Relaxed structures: Hf2Cr3Ir

One point defect at a time was put into Hf2Cr3Ir: Hf vacancy; Ir vacancy. The perfect cell has 36 atoms. Its lattice was held, and the atoms relaxed.

Hf2Cr3Ir (P63/mmc), relaxed in PBEsol:
{"group": "P6_3/mmc", "cell": {"a": 4.903, "c": 8.492}, "sites": [["Cr", "6h", 0.176, 0.3521, 0.75], ["Hf", "4f", "1/3", "2/3", 0.0634], ["Ir", "2a", 0, 0, 0]]}

A neutral Hf vacancy in Hf2Cr3Ir (P63/mmc), 36-atom cell, relaxed in r2SCAN:
{"group": "P31m", "cell": {"a": 8.545, "c": 8.538}, "sites": [["Cr", "3c", 0, 0.4751, 0.2507], ["Cr", "3c", 0, 0.8428, 0.7452], ["Cr", "6d", 0.1666, 0.3365, 0.2487], ["Cr", "6d", 0.1759, 0.6642, 0.751], ["Hf", "1a", 0, 0, 0.4303], ["Hf", "2b", "1/3", "2/3", 0.063], ["Hf", "2b", "1/3", "2/3", 0.4372], ["Hf", "3c", 0, 0.3111, 0.9423], ["Hf", "3c", 0, 0.3313, 0.5654], ["Ir", "3c", 0, 0.6604, 0.0003], ["Ir", "3c", 0, 0.6654, 0.4986]]}

A neutral Hf vacancy in Hf2Cr3Ir (P63/mmc), 36-atom cell, relaxed in PBEsol:
{"group": "P31m", "cell": {"a": 8.493, "c": 8.492}, "sites": [["Cr", "3c", 0, 0.1574, 0.254], ["Cr", "3c", 0, 0.5195, 0.7492], ["Cr", "6d", 0.1643, 0.8288, 0.7514], ["Cr", "6d", 0.1752, 0.5109, 0.2492], ["Hf", "1a", 0, 0, 0.5697], ["Hf", "2b", "1/3", "2/3", 0.5631], ["Hf", "2b", "1/3", "2/3", 0.9375], ["Hf", "3c", 0, 0.6686, 0.435], ["Hf", "3c", 0, 0.6882, 0.0572], ["Ir", "3c", 0, 0.3344, 0.501], ["Ir", "3c", 0, 0.3395, 0]]}

A neutral Ir vacancy in Hf2Cr3Ir (P63/mmc), 36-atom cell, relaxed in r2SCAN:
{"group": "P-31m", "cell": {"a": 8.545, "c": 8.538}, "sites": [["Cr", "6k", 0, 0.1692, 0.754], ["Cr", "12l", 0.1554, 0.4896, 0.7509], ["Hf", "6k", 0, 0.3323, 0.4362], ["Hf", "6k", 0, 0.3351, 0.0641], ["Ir", "1b", 0, 0, 0.5], ["Ir", "2c", "1/3", "2/3", 0], ["Ir", "2d", "1/3", "2/3", 0.5]]}

A neutral Ir vacancy in Hf2Cr3Ir (P63/mmc), 36-atom cell, relaxed in PBEsol:
{"group": "P-31m", "cell": {"a": 8.493, "c": 8.492}, "sites": [["Cr", "6k", 0, 0.1689, 0.7536], ["Cr", "12l", 0.1561, 0.4902, 0.7509], ["Hf", "6k", 0, 0.3324, 0.4364], ["Hf", "6k", 0, 0.335, 0.0641], ["Ir", "1b", 0, 0, 0.5], ["Ir", "2c", "1/3", "2/3", 0], ["Ir", "2d", "1/3", "2/3", 0.5]]}
